Relaxed point defects in La2Be2O5 (C2/c)

Each is one defect in a periodic cell, named by the atoms that it adds and removes. Nearby atoms may have rearranged, and its site needn't be the most stable one. Unless it was free, the lattice is the bulk crystal's, which may come from another functional.

One interstitial H atom (Be16HLa16O40, charge +1), loosely relaxed in r2SCAN:
73
Lattice="7.5309 0 -7.2278 0.0001 7.3499 -7.4318 -0.0001 7.3499 7.4318" pbc="T T T"
La 5.546 7.087 -12.459
Be 7.29 8.93 -11.198
O 5.642 9.141 -10.985
O 4.472 6.203 -10.398
O 7.507 5.564 -9.063
O 7.515 12.83 -9.086
La 5.549 7.645 -8.708
O 6.857 2.494 -8.006
O 2.994 6.161 -7.966
O 6.797 9.861 -7.852
Be 3.521 9.433 -7.558
Be 7.294 13.105 -7.459
Be 7.257 5.749 -7.433
O 5.602 5.463 -7.289
Be 3.945 5.261 -7.07
O 7.428 7.339 -7.104
O 4.496 8.507 -6.691
La 1.943 7.109 -5.907
La 5.716 3.41 -5.799
La 5.752 10.776 -5.805
O 3.726 5.544 -5.457
O 7.49 1.859 -5.409
La 1.823 3.438 -5.166
La 1.762 10.757 -5.114
La 5.514 7.081 -5.034
O 6.773 4.789 -4.153
O 3.017 8.495 -4.239
O 6.769 12.149 -4.093
Be 3.509 12.627 -3.862
Be 3.537 5.265 -3.835
O 0.051 7.328 -3.802
Be 7.245 8.896 -3.769
O 3.804 3.659 -3.667
O 1.879 5.453 -3.61
O 5.633 9.174 -3.566
O 3.758 11.027 -3.637
Be 0.229 5.74 -3.468
O 7.518 7.32 -3.545
Be 3.973 2.065 -3.38
Be 3.998 9.426 -3.383
O 0.723 9.841 -3.084
O 4.495 6.175 -2.955
O 0.632 2.418 -2.918
La 1.979 7.641 -2.231
La 5.739 3.915 -2.104
La 5.628 11.403 -2.107
H 0.074 2.391 -2.03
O 3.755 1.836 -1.755
O 3.756 9.213 -1.745
La 1.739 11.248 -1.391
La 1.861 4.076 -1.335
La 5.522 7.594 -1.308
O 3.003 6.193 -0.529
Be 3.519 9.408 -0.113
O 1.859 9.133 0.047
O 1.886 1.864 0.071
O 3.783 3.693 0.103
Be 0.25 1.599 0.206
O 5.645 5.538 0.18
O 3.669 11.005 0.2
Be 0.213 8.938 0.267
Be 4.003 5.297 0.355
O 0.726 4.824 0.637
O 4.537 8.521 0.742
O 0.714 12.172 0.664
La 1.935 7.08 1.545
O 0.035 9.249 1.906
O 3.747 5.541 1.964
O 2.956 8.53 3.191
O 1.863 5.492 3.764
Be 0.203 5.731 3.942
La 2.018 7.541 5.242
O 0.024 7.353 7.394

One interstitial H atom (Be16HLa16O40, atomic moments summing to 0.7 μB), loosely relaxed in r2SCAN:
73
Lattice="7.5309 0 -7.2278 0.0001 7.3499 -7.4318 -0.0001 7.3499 7.4318" pbc="T T T"
Be 7.272 8.939 -11.176
O 7.485 7.335 -10.942
O 4.476 6.206 -10.41
O 7.512 5.439 -9.116
O 7.498 12.788 -9.059
La 5.527 7.606 -8.75
O 3.005 6.21 -7.971
O 6.773 2.508 -7.875
O 6.773 9.896 -7.849
Be 3.521 9.417 -7.56
Be 7.301 5.765 -7.509
Be 7.29 13.077 -7.445
O 5.655 5.566 -7.277
O 5.63 12.867 -7.254
Be 3.995 5.291 -7.121
O 4.501 8.506 -6.695
La 1.954 7.067 -5.932
La 5.716 3.39 -5.844
La 5.742 10.747 -5.821
O 3.748 5.488 -5.491
O 3.727 12.831 -5.458
O 7.505 1.836 -5.373
H 7.507 5.848 -5.38
O 7.505 9.081 -5.373
La 1.755 10.733 -5.102
La 5.505 7.105 -5.001
La 5.526 14.407 -5.02
O 2.991 8.519 -4.276
O 6.745 12.167 -4.171
O 6.764 4.787 -4.113
Be 3.507 5.258 -3.863
Be 3.485 12.636 -3.827
O 1.851 5.514 -3.695
Be 7.252 8.942 -3.715
O 5.616 1.835 -3.572
O 3.717 3.664 -3.609
O 5.595 9.247 -3.6
Be 0.192 5.728 -3.502
O 3.653 11.037 -3.53
Be 3.961 2.066 -3.39
Be 3.943 9.429 -3.371
O 7.383 7.376 -3.311
O 0.708 2.541 -3.098
O 0.712 9.855 -3.071
O 4.461 6.187 -2.982
La 1.937 7.58 -2.207
La 5.7 3.907 -2.083
La 5.705 11.274 -2.101
O 3.737 1.822 -1.759
O 3.738 9.122 -1.757
La 1.775 3.911 -1.44
La 1.77 11.279 -1.41
La 5.543 7.587 -1.314
O 3.02 6.189 -0.533
O 0.099 7.378 -0.21
Be 3.539 9.431 -0.144
O 3.823 11.042 0.011
O 1.867 1.843 0.057
O 3.764 3.666 0.088
O 1.885 9.248 0.083
Be 0.21 1.589 0.228
O 7.529 7.336 0.192
Be 0.228 8.943 0.196
Be 3.974 5.259 0.345
O 0.72 4.793 0.599
O 0.739 12.173 0.66
O 4.492 8.522 0.76
La 1.976 7.11 1.49
La 1.742 10.74 2.309
O 2.983 8.495 3.185
O 1.825 5.56 3.76
Be 0.18 5.763 3.993
La 1.944 7.601 5.239
